Relaxed point defects in TaTeCl9 (C2/c)

Each is one defect in a periodic cell, named by the atoms that it adds and removes. Nearby atoms may have rearranged, and its site needn't be the most stable one. Unless it was free, the lattice is the bulk crystal's, which may come from another functional.

Cr in place of one Te atom (Cl72CrTa8Te7, charge +2, atomic moments summing to 1.8 μB), loosely relaxed in r2SCAN+rVV10:
88
Lattice="-10.7667 -3.1126 -0.129 0 -12.4505 0 -5.576 0 18.2998" pbc="T T T"
Cl -3.095 -10.016 0.447
Cl -3.031 -3.93 0.389
Cl -9.481 -14.753 0.928
Cl -9.231 -8.76 1.022
Cl -4.196 -13.068 1.166
Cl -4.603 -6.793 1.187
Cl -10.758 -5.622 1.546
Cl -11.108 -12.065 1.694
Cl -5.967 -10.292 2.173
Cl -5.845 -3.783 2.222
Ta -3.852 -11.113 2.3
Ta -3.862 -4.921 2.263
Cr -10.064 -13.611 2.636
Cl -1.714 -5.999 2.696
Cl -1.464 -11.854 2.784
Te -9.938 -7.414 2.808
Cl -8.16 -12.713 2.899
Cl -7.858 -6.439 3.093
Cl -3.247 -9.248 3.71
Cl -2.938 -3.148 3.671
Cl -9.432 -2.921 4.141
Cl -4.392 -12.389 4.314
Cl -4.582 -6.045 4.364
Cl -10.806 -12.628 4.801
Cl -9.095 -9.243 4.775
Cl -10.606 -6.254 5.355
Cl -5.626 -3.13 5.94
Cl -5.841 -9.637 6.026
Cl -7.81 -13.101 6.087
Te -3.712 -10.474 6.321
Te -3.626 -4.244 6.296
Cl -11.899 -15.315 6.361
Ta -9.791 -14.23 6.414
Cl -11.855 -9.028 6.59
Cl -7.674 -6.899 6.741
Ta -9.687 -7.982 6.852
Cl -8.829 -3.596 7.352
Cl -2.91 -8.643 7.516
Cl -2.76 -2.505 7.589
Cl -8.924 -9.801 7.997
Cl -4.459 -5.51 8.07
Cl -10.363 -13.024 8.232
Cl -4.324 -11.777 8.156
Cl -10.399 -6.838 8.683
Cl -5.851 -2.475 9.537
Cl -5.897 -8.66 9.608
Cl -11.927 -3.785 10.1
Cl -7.366 -11.974 10.203
Cl -11.94 -9.997 10.166
Cl -7.364 -5.738 10.489
Cl -13.491 -13.068 10.702
Cl -13.52 -6.849 10.762
Ta -6.644 -1.358 11.347
Cl -8.655 -2.449 11.369
Ta -6.603 -7.64 11.504
Cl -8.619 -8.707 11.589
Cl -4.491 -0.314 11.73
Cl -4.432 -6.556 11.798
Te -12.662 -5.033 11.944
Te -12.676 -11.285 11.969
Cl -10.61 -12.279 12.288
Cl -10.602 -6.03 12.276
Cl -5.654 -9.372 12.913
Cl -5.774 -3.101 12.861
Cl -7.326 -12.579 13.416
Cl -7.181 -6.46 13.67
Cl -11.852 -9.439 13.906
Cl -11.81 -3.194 13.904
Cl -13.391 -12.405 14.539
Cl -13.361 -6.169 14.482
Cl -8.504 -2.942 15.074
Cl -8.331 -9.357 15.257
Te -6.447 -1.925 15.374
Cl -14.666 -3.377 15.548
Te -6.33 -8.241 15.562
Cl -14.635 -9.621 15.708
Cl -10.461 -11.766 15.915
Ta -12.459 -10.655 15.996
Cl -10.498 -5.506 15.964
Ta -12.498 -4.402 15.973
Cl -5.579 -3.695 16.618
Cl -5.45 -9.907 17.011
Cl -11.706 -8.813 17.106
Cl -11.796 -2.558 17.112
Cl -7.181 -0.638 17.181
Cl -7.137 -6.881 17.262
Cl -13.309 -5.493 17.795
Cl -13.181 -11.765 17.851

Cr in place of one Te atom (Cl72CrTa8Te7, atomic moments summing to 1.8 μB), loosely relaxed in r2SCAN+rVV10:
88
Lattice="-10.7667 -3.1126 -0.129 0 -12.4505 0 -5.576 0 18.2998" pbc="T T T"
Cl -3.092 -3.866 0.373
Cl -2.964 -10.021 0.47
Cl -9.226 -8.73 0.946
Cl -9.319 -14.863 1.103
Cl -4.658 -6.752 1.111
Cl -4.182 -13.051 1.189
Cl -10.777 -5.624 1.54
Cl -10.887 -12.029 1.871
Cl -5.838 -10.229 2.177
Ta -3.889 -4.917 2.232
Cl -5.876 -3.777 2.244
Ta -3.735 -11.11 2.311
Cl -1.755 -5.995 2.583
Cr -9.879 -13.662 2.791
Te -9.947 -7.434 2.759
Cl -1.458 -11.881 2.867
Cl -7.949 -12.765 3.044
Cl -7.866 -6.454 3.05
Cl -2.971 -3.164 3.681
Cl -3.147 -9.241 3.757
Cl -4.419 -12.364 4.344
Cl -4.591 -6.093 4.306
Cl -9.378 -2.941 4.375
Cl -9.055 -9.261 4.753
Cl -10.699 -12.634 4.984
Cl -10.587 -6.269 5.327
Cl -5.698 -3.23 5.933
Cl -5.793 -9.575 5.987
Te -3.688 -10.488 6.297
Te -3.659 -4.285 6.261
Cl -7.769 -13.133 6.437
Cl -11.92 -15.297 6.514
Cl -11.851 -9.066 6.501
Ta -9.775 -14.223 6.602
Cl -7.683 -6.915 6.744
Ta -9.694 -8.018 6.8
Cl -2.884 -8.671 7.536
Cl -2.804 -2.512 7.515
Cl -8.899 -3.634 7.568
Cl -8.938 -9.826 7.972
Cl -4.395 -11.781 8.117
Cl -4.442 -5.537 8.079
Cl -10.426 -13.053 8.428
Cl -10.45 -6.895 8.637
Cl -5.899 -2.437 9.505
Cl -5.902 -8.658 9.563
Cl -11.959 -9.999 10.115
Cl -11.943 -3.781 10.07
Cl -7.417 -11.968 10.192
Cl -7.423 -5.737 10.266
Cl -13.531 -13.067 10.694
Cl -13.536 -6.829 10.722
Ta -6.66 -7.563 11.414
Cl -8.681 -2.445 11.37
Ta -6.668 -1.339 11.351
Cl -8.667 -8.672 11.46
Cl -4.509 -6.499 11.716
Cl -4.521 -0.284 11.682
Te -12.702 -11.271 11.939
Te -12.684 -5.019 11.926
Cl -10.634 -12.275 12.233
Cl -10.621 -6.022 12.242
Cl -5.785 -3.092 12.815
Cl -5.75 -9.31 12.864
Cl -7.336 -12.572 13.407
Cl -7.309 -6.356 13.487
Cl -11.805 -9.46 13.924
Cl -11.797 -3.19 13.911
Cl -13.375 -12.419 14.511
Cl -13.375 -6.154 14.472
Cl -8.482 -2.934 15.104
Cl -8.453 -9.214 15.168
Te -6.414 -1.928 15.389
Te -6.405 -8.169 15.471
Cl -14.624 -3.354 15.626
Cl -14.615 -9.616 15.666
Cl -10.467 -11.8 15.938
Cl -10.485 -5.535 15.917
Ta -12.47 -10.684 15.987
Ta -12.482 -4.406 15.966
Cl -5.574 -3.712 16.636
Cl -5.558 -9.892 16.806
Cl -11.703 -8.863 17.131
Cl -11.727 -2.603 17.14
Cl -7.179 -6.856 17.243
Cl -7.141 -0.645 17.207
Cl -13.234 -11.785 17.83
Cl -13.263 -5.528 17.789

Cr in place of one Te atom (Cl72CrTa8Te7, charge -2, atomic moments summing to 1.9 μB), relaxed in r2SCAN+rVV10:
88
Lattice="-10.7667 -3.1126 -0.129 0 -12.4505 0 -5.576 0 18.2998" pbc="T T T"
Cl -3.079 -3.831 0.376
Cl -2.945 -9.999 0.454
Cl -9.224 -8.662 0.901
Cl -9.397 -14.874 0.967
Cl -4.646 -6.726 1.1
Cl -4.239 -13.016 1.169
Cl -10.755 -5.577 1.588
Cl -10.793 -11.91 1.682
Cl -5.817 -10.157 2.158
Ta -3.897 -4.884 2.234
Cl -5.883 -3.751 2.229
Ta -3.728 -11.085 2.286
Cl -1.768 -5.945 2.623
Cr -9.894 -13.628 2.75
Te -9.937 -7.423 2.751
Cl -1.513 -11.868 2.863
Cl -7.882 -12.742 2.996
Cl -7.847 -6.462 3.067
Cl -3.001 -3.118 3.698
Cl -3.143 -9.213 3.755
Cl -4.473 -12.321 4.335
Cl -4.619 -6.061 4.307
Cl -9.273 -2.968 4.391
Cl -9.059 -9.257 4.76
Cl -10.696 -12.619 4.954
Cl -10.59 -6.264 5.31
Cl -5.778 -9.548 5.985
Cl -5.703 -3.204 5.954
Te -3.665 -10.486 6.243
Te -3.656 -4.27 6.248
Cl -11.929 -15.309 6.434
Cl -7.745 -13.129 6.436
Ta -9.748 -14.237 6.498
Cl -11.861 -9.054 6.504
Cl -7.682 -6.911 6.743
Ta -9.701 -8.014 6.792
Cl -2.873 -8.665 7.503
Cl -2.8 -2.49 7.498
Cl -8.93 -3.616 7.614
Cl -8.948 -9.811 7.988
Cl -4.385 -11.779 8.074
Cl -4.451 -5.525 8.071
Cl -10.448 -13.072 8.347
Cl -10.454 -6.878 8.63
Cl -5.915 -2.396 9.476
Cl -5.913 -8.633 9.562
Cl -11.92 -3.754 10.097
Cl -7.444 -11.936 10.214
Cl -11.938 -9.98 10.155
Cl -7.43 -5.714 10.267
Cl -13.563 -13.048 10.661
Cl -13.556 -6.817 10.682
Ta -6.653 -1.314 11.345
Ta -6.644 -7.532 11.426
Cl -8.68 -2.412 11.402
Cl -8.668 -8.633 11.498
Cl -4.522 -12.704 11.682
Cl -4.5 -6.473 11.724
Te -12.716 -11.28 11.948
Te -12.704 -5.019 11.922
Cl -10.654 -12.359 12.172
Cl -10.637 -6.086 12.178
Cl -5.763 -3.083 12.806
Cl -5.732 -9.297 12.878
Cl -7.324 -12.561 13.442
Cl -7.294 -6.332 13.505
Cl -11.748 -9.52 13.918
Cl -11.746 -3.237 13.895
Cl -13.334 -12.462 14.522
Cl -13.333 -6.197 14.465
Cl -8.476 -2.941 15.093
Cl -8.452 -9.202 15.175
Te -6.405 -1.926 15.37
Te -6.388 -8.177 15.485
Cl -14.613 -3.381 15.535
Cl -14.59 -9.638 15.614
Cl -10.437 -11.82 15.983
Ta -12.455 -10.722 16.005
Cl -10.466 -5.542 15.953
Ta -12.478 -4.426 15.959
Cl -5.575 -3.716 16.634
Cl -5.543 -9.908 16.783
Cl -11.71 -8.867 17.124
Cl -11.757 -2.604 17.13
Cl -7.129 -0.641 17.184
Cl -7.16 -6.862 17.259
Cl -13.24 -11.786 17.84
Cl -13.281 -5.528 17.785

Cr in place of one Te atom (Cl72CrTa8Te7, charge -1, atomic moments summing to 2.7 μB), relaxed in r2SCAN+rVV10:
88
Lattice="-10.7667 -3.1126 -0.129 0 -12.4505 0 -5.576 0 18.2998" pbc="T T T"
Cl -3.089 -3.87 0.376
Cl -2.953 -10.028 0.469
Cl -9.24 -8.682 0.907
Cl -9.389 -14.872 1.001
Cl -4.663 -6.756 1.12
Cl -4.229 -13.044 1.185
Cl -10.761 -5.592 1.579
Cl -10.817 -11.925 1.721
Cl -5.817 -10.192 2.189
Ta -3.894 -4.917 2.239
Cl -5.877 -3.778 2.248
Ta -3.725 -11.114 2.308
Cl -1.773 -5.979 2.614
Te -9.948 -7.433 2.749
Cr -9.91 -13.638 2.787
Cl -1.505 -11.889 2.884
Cl -7.911 -12.729 3.037
Cl -7.858 -6.477 3.064
Cl -2.988 -3.147 3.688
Cl -3.138 -9.238 3.77
Cl -4.608 -6.088 4.317
Cl -4.455 -12.357 4.354
Cl -9.276 -2.973 4.427
Cl -9.078 -9.27 4.771
Cl -10.711 -12.629 5.001
Cl -10.597 -6.279 5.325
Cl -5.699 -3.219 5.932
Cl -5.778 -9.589 5.983
Te -3.661 -10.508 6.256
Te -3.665 -4.278 6.25
Ta -9.745 -14.242 6.531
Cl -7.746 -13.131 6.469
Cl -11.869 -9.058 6.53
Cl -11.926 -2.869 6.487
Cl -7.686 -6.919 6.743
Ta -9.698 -8.024 6.79
Cl -2.879 -8.681 7.513
Cl -2.801 -2.512 7.508
Cl -8.923 -3.625 7.64
Cl -8.949 -9.824 7.984
Cl -4.38 -11.793 8.095
Cl -4.447 -5.532 8.073
Cl -10.439 -13.077 8.385
Cl -10.447 -6.89 8.634
Cl -5.896 -2.438 9.496
Cl -5.902 -8.658 9.566
Cl -11.949 -9.992 10.145
Cl -11.934 -3.773 10.076
Cl -7.414 -11.971 10.188
Cl -7.421 -5.746 10.262
Cl -13.526 -13.058 10.687
Cl -13.529 -6.819 10.719
Ta -6.667 -1.345 11.339
Ta -6.66 -7.568 11.422
Cl -8.681 -2.444 11.361
Cl -8.667 -8.68 11.463
Cl -4.506 -6.497 11.714
Cl -4.52 -0.286 11.678
Te -12.679 -5.008 11.928
Te -12.705 -11.271 11.956
Cl -10.618 -6.017 12.245
Cl -10.641 -12.286 12.25
Cl -5.785 -3.097 12.802
Cl -5.74 -9.316 12.857
Cl -7.335 -12.578 13.404
Cl -7.307 -6.369 13.481
Cl -11.808 -9.475 13.93
Cl -11.789 -3.187 13.909
Cl -13.383 -12.43 14.529
Cl -13.372 -6.158 14.47
Cl -8.478 -2.945 15.099
Cl -8.437 -9.244 15.182
Te -6.414 -1.927 15.392
Te -6.388 -8.201 15.513
Cl -14.627 -3.355 15.591
Cl -14.613 -9.621 15.68
Cl -10.468 -11.814 15.947
Cl -10.495 -5.529 15.926
Ta -12.477 -10.706 16.024
Ta -12.496 -4.399 15.976
Cl -5.579 -3.704 16.655
Cl -5.54 -9.898 16.841
Cl -11.697 -8.871 17.136
Cl -11.744 -2.599 17.141
Cl -7.188 -6.864 17.248
Cl -7.148 -0.634 17.186
Cl -13.278 -5.522 17.788
Cl -13.234 -11.79 17.851

Cr in place of one Te atom (Cl72CrTa8Te7, charge +1, atomic moments summing to 1 μB), relaxed in r2SCAN+rVV10:
88
Lattice="-10.7667 -3.1126 -0.129 0 -12.4505 0 -5.576 0 18.2998" pbc="T T T"
Cl -3.105 -10.014 0.447
Cl -3.051 -3.93 0.381
Cl -9.466 -14.798 0.927
Cl -9.243 -8.729 1.012
Cl -4.201 -13.06 1.183
Cl -4.641 -6.785 1.171
Cl -10.761 -5.594 1.538
Cl -11.077 -12.065 1.672
Cl -5.951 -10.282 2.205
Ta -3.837 -11.105 2.306
Ta -3.862 -4.932 2.259
Cl -5.84 -3.781 2.256
Cr -10.045 -13.631 2.649
Cl -1.732 -6.029 2.65
Cl -1.445 -11.844 2.792
Te -9.964 -7.394 2.8
Cl -8.123 -12.723 2.893
Cl -7.879 -6.426 3.095
Cl -3.229 -9.245 3.722
Cl -2.911 -3.169 3.667
Cl -9.41 -2.932 4.162
Cl -4.379 -12.387 4.327
Cl -4.577 -6.06 4.363
Cl -10.786 -12.64 4.801
Cl -9.093 -9.233 4.778
Cl -10.591 -6.239 5.39
Cl -5.621 -3.13 5.921
Cl -5.832 -9.635 6.007
Cl -7.807 -13.092 6.134
Te -3.706 -10.477 6.315
Te -3.619 -4.244 6.283
Ta -9.782 -14.236 6.43
Cl -11.888 -2.879 6.366
Cl -11.852 -9.036 6.589
Cl -7.665 -6.913 6.767
Ta -9.691 -7.988 6.852
Cl -8.823 -3.585 7.402
Cl -2.92 -8.637 7.512
Cl -2.764 -2.506 7.591
Cl -8.927 -9.81 7.999
Cl -4.34 -11.78 8.141
Cl -4.47 -5.503 8.063
Cl -10.392 -13.031 8.237
Cl -10.403 -6.868 8.702
Cl -5.89 -2.474 9.494
Cl -5.909 -8.67 9.599
Cl -11.904 -3.807 10.083
Cl -7.397 -11.989 10.152
Cl -11.928 -10.014 10.151
Cl -7.433 -5.756 10.479
Cl -13.474 -13.094 10.667
Cl -13.508 -6.847 10.775
Cl -8.694 -2.447 11.327
Ta -6.67 -1.363 11.329
Ta -6.602 -7.631 11.485
Cl -8.614 -8.717 11.607
Cl -4.514 -0.317 11.666
Cl -4.484 -6.526 11.775
Te -12.678 -11.307 11.946
Te -12.665 -5.019 11.956
Cl -10.612 -12.29 12.281
Cl -10.604 -6.02 12.301
Cl -5.811 -3.119 12.802
Cl -5.656 -9.36 12.916
Cl -7.342 -12.585 13.373
Cl -7.203 -6.449 13.682
Cl -11.852 -9.45 13.935
Cl -11.802 -3.165 13.932
Cl -13.396 -6.121 14.487
Cl -13.384 -12.418 14.568
Cl -8.481 -2.941 15.091
Cl -8.316 -9.356 15.249
Te -6.417 -1.928 15.372
Te -6.322 -8.212 15.53
Cl -14.634 -3.322 15.64
Cl -14.656 -9.64 15.716
Cl -10.445 -11.768 15.934
Cl -10.503 -5.519 15.942
Ta -12.452 -10.676 15.995
Ta -12.49 -4.374 15.988
Cl -5.578 -3.694 16.647
Cl -5.431 -9.861 16.995
Cl -11.744 -8.824 17.129
Cl -7.149 -6.862 17.229
Cl -11.725 -2.573 17.158
Cl -7.161 -0.62 17.166
Cl -13.276 -5.49 17.814
Cl -13.173 -11.77 17.865

Fe in place of one Te atom (Cl72FeTa8Te7, charge -2, atomic moments summing to 3.9 μB), relaxed in r2SCAN+rVV10:
88
Lattice="-10.7667 -3.1126 -0.129 0 -12.4505 0 -5.576 0 18.2998" pbc="T T T"
Cl -2.988 -10.008 0.426
Cl -3.089 -3.767 0.385
Cl -9.077 -2.573 0.828
Cl -9.214 -8.723 0.9
Cl -4.609 -6.713 1.004
Cl -4.642 -12.889 1.097
Cl -10.725 -5.629 1.563
Cl -10.703 -12.083 1.98
Ta -3.891 -4.906 2.199
Cl -5.897 -3.808 2.217
Ta -3.766 -11.125 2.26
Cl -5.753 -9.931 2.295
Fe -9.278 -13.631 2.483
Cl -1.746 -5.958 2.549
Cl -1.727 -12.214 2.582
Te -9.914 -7.464 2.747
Cl -7.82 -6.51 3.044
Cl -7.444 -12.701 3.1
Cl -3.024 -3.155 3.703
Cl -2.913 -9.361 3.759
Cl -4.583 -6.141 4.236
Cl -4.478 -12.291 4.368
Cl -9.503 -2.639 4.359
Cl -9.047 -9.252 4.787
Cl -10.571 -6.244 5.263
Cl -10.753 -12.252 5.498
Cl -5.749 -9.419 5.929
Cl -5.813 -3.311 5.901
Te -3.733 -4.292 6.22
Te -3.679 -10.446 6.258
Cl -11.91 -9.003 6.443
Cl -12.012 -15.168 6.498
Ta -9.829 -14.036 6.636
Cl -7.744 -13.089 6.598
Ta -9.74 -7.99 6.788
Cl -7.721 -6.896 6.795
Cl -9.018 -3.617 7.432
Cl -2.89 -2.453 7.385
Cl -2.89 -8.663 7.585
Cl -9.046 -9.795 8.01
Cl -4.501 -11.741 8.056
Cl -4.474 -5.51 8.092
Cl -10.535 -6.84 8.594
Cl -10.391 -13.239 8.701
Cl -5.961 -2.429 9.48
Cl -5.945 -8.64 9.564
Cl -11.925 -3.785 10.078
Cl -7.451 -11.954 10.233
Cl -11.923 -10.028 10.199
Cl -7.472 -5.738 10.341
Cl -13.585 -6.84 10.586
Cl -13.559 -13.097 10.678
Ta -6.663 -1.337 11.355
Ta -6.639 -7.565 11.454
Cl -8.683 -2.436 11.455
Cl -8.655 -8.683 11.561
Cl -4.501 -6.487 11.714
Cl -4.522 -0.287 11.66
Te -12.728 -5.072 11.868
Te -12.74 -11.326 11.972
Cl -10.676 -6.163 12.135
Cl -10.68 -12.402 12.253
Cl -5.759 -3.094 12.824
Cl -5.681 -9.327 12.873
Cl -7.311 -12.564 13.45
Cl -7.255 -6.392 13.572
Cl -11.767 -3.281 13.811
Cl -11.77 -9.522 13.897
Cl -13.349 -6.241 14.436
Cl -13.356 -12.457 14.583
Cl -8.49 -2.937 15.108
Cl -8.355 -9.304 15.205
Te -6.418 -1.927 15.384
Te -6.32 -8.227 15.514
Cl -14.606 -3.41 15.498
Cl -14.582 -9.613 15.648
Cl -10.449 -5.572 15.866
Ta -12.467 -4.467 15.892
Cl -10.429 -11.805 15.963
Ta -12.433 -10.688 16.003
Cl -5.588 -3.716 16.652
Cl -5.472 -9.913 16.884
Cl -11.723 -2.631 17.03
Cl -11.667 -8.826 17.091
Cl -7.141 -0.636 17.199
Cl -7.134 -6.894 17.252
Cl -13.241 -5.558 17.738
Cl -13.185 -11.715 17.884

Fe in place of one Te atom (Cl72FeTa8Te7, atomic moments summing to 3.7 μB), loosely relaxed in r2SCAN+rVV10:
88
Lattice="-10.7667 -3.1126 -0.129 0 -12.4505 0 -5.576 0 18.2998" pbc="T T T"
Cl -3.079 -3.903 0.37
Cl -2.923 -10.067 0.462
Cl -9.234 -8.704 0.949
Cl -4.476 -13.009 1.083
Cl -4.638 -6.788 1.135
Cl -9.408 -14.856 1.196
Cl -10.781 -5.613 1.524
Cl -10.609 -12.022 1.849
Cl -5.832 -10.074 2.131
Ta -3.868 -4.947 2.237
Cl -5.859 -3.811 2.242
Ta -3.803 -11.17 2.252
Cl -1.734 -6.037 2.595
Te -9.961 -7.415 2.761
Fe -9.54 -13.529 2.86
Cl -1.74 -12.105 2.868
Cl -7.882 -6.435 3.062
Cl -7.719 -12.502 3.199
Cl -2.944 -3.176 3.657
Cl -3.149 -9.298 3.752
Cl -4.656 -12.348 4.304
Cl -4.566 -6.09 4.333
Cl -9.14 -2.812 4.334
Cl -9.09 -9.241 4.76
Cl -10.672 -12.632 4.985
Cl -10.593 -6.244 5.342
Cl -5.672 -3.178 5.912
Cl -5.82 -9.58 5.978
Te -3.73 -10.534 6.203
Te -3.647 -4.255 6.258
Cl -11.825 -2.889 6.38
Cl -7.779 -13.032 6.546
Cl -11.87 -9.034 6.539
Ta -9.759 -14.187 6.622
Cl -7.681 -6.917 6.744
Ta -9.705 -7.995 6.812
Cl -2.868 -8.708 7.402
Cl -8.826 -3.614 7.503
Cl -2.793 -2.494 7.535
Cl -8.962 -9.811 7.981
Cl -4.384 -11.791 8.088
Cl -4.455 -5.517 8.056
Cl -10.483 -13.123 8.474
Cl -10.432 -6.862 8.653
Cl -5.885 -2.449 9.489
Cl -5.895 -8.654 9.555
Cl -11.95 -9.996 10.124
Cl -11.926 -3.777 10.061
Cl -7.407 -11.976 10.164
Cl -7.417 -5.743 10.288
Cl -13.529 -13.055 10.645
Cl -13.514 -6.83 10.724
Cl -8.675 -2.45 11.338
Ta -6.66 -1.346 11.326
Ta -6.646 -7.579 11.419
Cl -8.654 -8.686 11.471
Cl -4.5 -6.499 11.716
Cl -4.514 -0.289 11.661
Te -12.712 -11.28 11.93
Te -12.672 -5.011 11.919
Cl -10.648 -12.293 12.233
Cl -10.606 -6.005 12.247
Cl -5.723 -9.326 12.849
Cl -5.786 -3.095 12.797
Cl -7.342 -12.576 13.378
Cl -7.292 -6.383 13.504
Cl -11.823 -9.457 13.897
Cl -11.804 -3.181 13.912
Cl -13.392 -12.41 14.517
Cl -13.381 -6.152 14.451
Cl -8.489 -2.946 15.072
Cl -8.405 -9.262 15.174
Te -6.429 -1.927 15.369
Te -6.372 -8.19 15.478
Cl -14.634 -3.361 15.621
Cl -14.607 -9.609 15.7
Cl -10.457 -11.799 15.889
Cl -10.493 -5.538 15.909
Ta -12.454 -10.677 15.977
Ta -12.491 -4.412 15.957
Cl -5.585 -3.704 16.623
Cl -5.522 -9.891 16.835
Cl -11.668 -8.854 17.1
Cl -11.74 -2.612 17.136
Cl -7.175 -6.866 17.226
Cl -7.179 -0.643 17.176
Cl -13.182 -11.775 17.834
Cl -13.268 -5.542 17.777

Fe in place of one Te atom (Cl72FeTa8Te7, charge +2, atomic moments summing to 2.1 μB), loosely relaxed in r2SCAN+rVV10:
88
Lattice="-10.7667 -3.1126 -0.129 0 -12.4505 0 -5.576 0 18.2998" pbc="T T T"
Cl -3.096 -3.919 0.379
Cl -3.321 -10.137 0.527
Cl -9.216 -8.748 1.004
Cl -4.674 -13.13 1.133
Cl -9.236 -14.599 1.216
Cl -4.655 -6.815 1.16
Cl -10.737 -5.627 1.46
Cl -10.942 -12.052 1.815
Ta -3.808 -11.427 2.349
Ta -3.857 -4.976 2.257
Cl -5.846 -3.835 2.294
Cl -6.064 -10.303 2.428
Cl -1.703 -12.251 2.65
Cl -1.718 -6.057 2.578
Te -9.944 -7.398 2.77
Fe -9.637 -13.333 2.874
Cl -7.82 -12.121 2.878
Cl -7.871 -6.41 3.059
Cl -3.272 -9.475 3.738
Cl -2.893 -3.209 3.66
Cl -8.985 -2.613 4.251
Cl -4.57 -12.545 4.361
Cl -4.514 -6.112 4.367
Cl -10.57 -12.502 4.84
Cl -9.063 -9.186 4.774
Cl -10.545 -6.189 5.362
Cl -5.641 -3.193 5.924
Cl -5.88 -9.73 6.069
Cl -11.708 -15.257 6.16
Te -3.758 -10.569 6.332
Te -3.597 -4.242 6.273
Cl -7.735 -12.924 6.482
Ta -9.666 -14.147 6.581
Cl -11.828 -8.973 6.585
Ta -9.655 -7.919 6.837
Cl -7.614 -6.882 6.753
Cl -2.889 -8.661 7.334
Cl -8.761 -3.524 7.522
Cl -2.753 -2.429 7.496
Cl -8.93 -9.753 8
Cl -4.386 -5.467 8.105
Cl -10.498 -13.034 8.348
Cl -4.286 -11.741 8.289
Cl -10.362 -6.777 8.675
Cl -5.878 -8.623 9.562
Cl -5.84 -2.44 9.559
Cl -11.935 -9.996 10.128
Cl -11.892 -3.747 10.094
Cl -7.428 -11.948 10.268
Cl -7.306 -5.71 10.386
Cl -13.549 -13.022 10.646
Cl -13.453 -6.837 10.679
Cl -8.619 -2.447 11.428
Ta -6.625 -1.32 11.36
Cl -8.645 -8.667 11.482
Ta -6.621 -7.617 11.46
Cl -4.515 -12.717 11.741
Cl -4.413 -6.552 11.798
Te -12.696 -11.268 11.93
Te -12.637 -5.033 11.905
Cl -10.651 -12.324 12.23
Cl -10.567 -5.984 12.278
Cl -5.699 -9.375 12.828
Cl -5.746 -3.065 12.913
Cl -7.316 -12.562 13.488
Cl -7.229 -6.435 13.572
Cl -11.817 -9.449 13.813
Cl -11.882 -3.185 13.932
Cl -13.427 -12.378 14.456
Cl -13.357 -6.202 14.47
Cl -8.525 -2.953 15.067
Cl -8.383 -9.325 15.207
Te -6.472 -1.922 15.36
Te -6.358 -8.25 15.531
Cl -14.799 -3.463 15.492
Cl -14.615 -9.567 15.605
Cl -10.511 -11.793 15.862
Ta -12.483 -10.625 15.934
Ta -12.547 -4.449 15.949
Cl -10.507 -5.446 16.003
Cl -5.586 -3.704 16.566
Cl -5.551 -9.927 16.959
Cl -11.673 -8.789 17.006
Cl -12.029 -2.553 17.113
Cl -7.162 -6.872 17.225
Cl -7.213 -0.657 17.179
Cl -13.239 -11.703 17.782
Cl -13.355 -5.541 17.769

Fe in place of one Te atom (Cl72FeTa8Te7, charge +4, atomic moments summing to 3.9 μB), loosely relaxed in r2SCAN+rVV10:
88
Lattice="-10.7667 -3.1126 -0.129 0 -12.4505 0 -5.576 0 18.2998" pbc="T T T"
Cl -2.564 -10.036 0.648
Cl -2.354 -3.983 0.715
Cl -4.062 -12.925 0.992
Cl -9.419 -8.856 0.953
Cl -4.248 -6.755 0.967
Cl -11.004 -5.058 1.245
Cl -9.738 -3.512 1.35
Cl -0.504 -9.757 1.455
Cl -5.82 -10.08 1.701
Cl -5.545 -3.82 2.021
Cl -9.083 -12.904 2.177
Ta -3.657 -5.039 2.331
Ta -4.033 -11.187 2.436
Te -10.033 -7.679 2.829
Cl -8.064 -6.44 2.907
Cl -1.581 -6.271 3.016
Fe -10.536 -14.247 3.348
Cl -1.783 -12.23 3.35
Cl -3.29 -9.371 3.744
Cl -2.85 -3.277 3.858
Cl -5.016 -12.357 4.138
Cl -4.614 -6.179 4.225
Cl -9.187 -9.282 4.352
Cl -9.239 -3.125 4.611
Cl -10.896 -12.77 5.061
Cl -10.631 -6.285 5.423
Cl -5.756 -3.318 5.938
Cl -5.803 -9.613 6.225
Cl -7.888 -13.076 6.358
Te -3.739 -4.368 6.365
Te -3.749 -10.61 6.51
Cl -11.805 -9.036 6.593
Cl -7.738 -6.915 6.677
Cl -11.836 -2.935 6.71
Ta -9.759 -14.279 6.88
Ta -9.8 -7.842 7.022
Cl -2.77 -8.804 7.52
Cl -2.842 -2.597 7.56
Cl -8.898 -9.806 7.731
Cl -8.776 -3.549 7.899
Cl -4.515 -5.59 8.19
Cl -4.324 -11.803 8.374
Cl -10.38 -13.021 8.603
Cl -10.383 -6.849 8.902
Cl -5.841 -2.402 9.447
Cl -5.857 -8.641 9.604
Cl -11.977 -10.031 9.913
Cl -7.371 -11.919 10.085
Cl -11.888 -3.812 10.051
Cl -7.439 -5.647 10.372
Cl -13.383 -13.116 10.746
Cl -13.444 -6.829 10.818
Cl -8.654 -2.38 11.297
Ta -6.634 -1.288 11.284
Ta -6.569 -7.465 11.394
Cl -4.486 -12.69 11.625
Cl -8.532 -8.618 11.6
Cl -4.475 -6.412 11.684
Te -12.58 -11.227 11.839
Te -12.625 -4.973 11.978
Cl -10.466 -12.071 12.16
Cl -10.547 -5.941 12.313
Cl -5.759 -3.044 12.74
Cl -5.603 -9.173 12.989
Cl -7.31 -12.495 13.308
Cl -7.167 -6.238 13.599
Cl -11.803 -9.308 13.831
Cl -11.714 -3.09 13.898
Cl -13.139 -12.364 14.419
Cl -13.288 -6.044 14.498
Cl -8.372 -9.085 15.137
Cl -8.388 -2.851 15.072
Cl -14.779 -9.622 15.234
Te -6.312 -8.033 15.316
Te -6.334 -1.816 15.262
Cl -14.535 -3.259 15.637
Ta -12.44 -10.534 15.82
Cl -10.369 -5.396 15.939
Ta -12.364 -4.269 15.957
Cl -10.381 -11.435 16.079
Cl -5.344 -9.856 16.393
Cl -5.461 -3.533 16.599
Cl -7.107 -12.839 16.966
Cl -12.109 -8.581 16.962
Cl -11.642 -2.433 17.118
Cl -6.959 -6.826 17.205
Cl -13.368 -11.585 17.634
Cl -13.133 -5.4 17.799
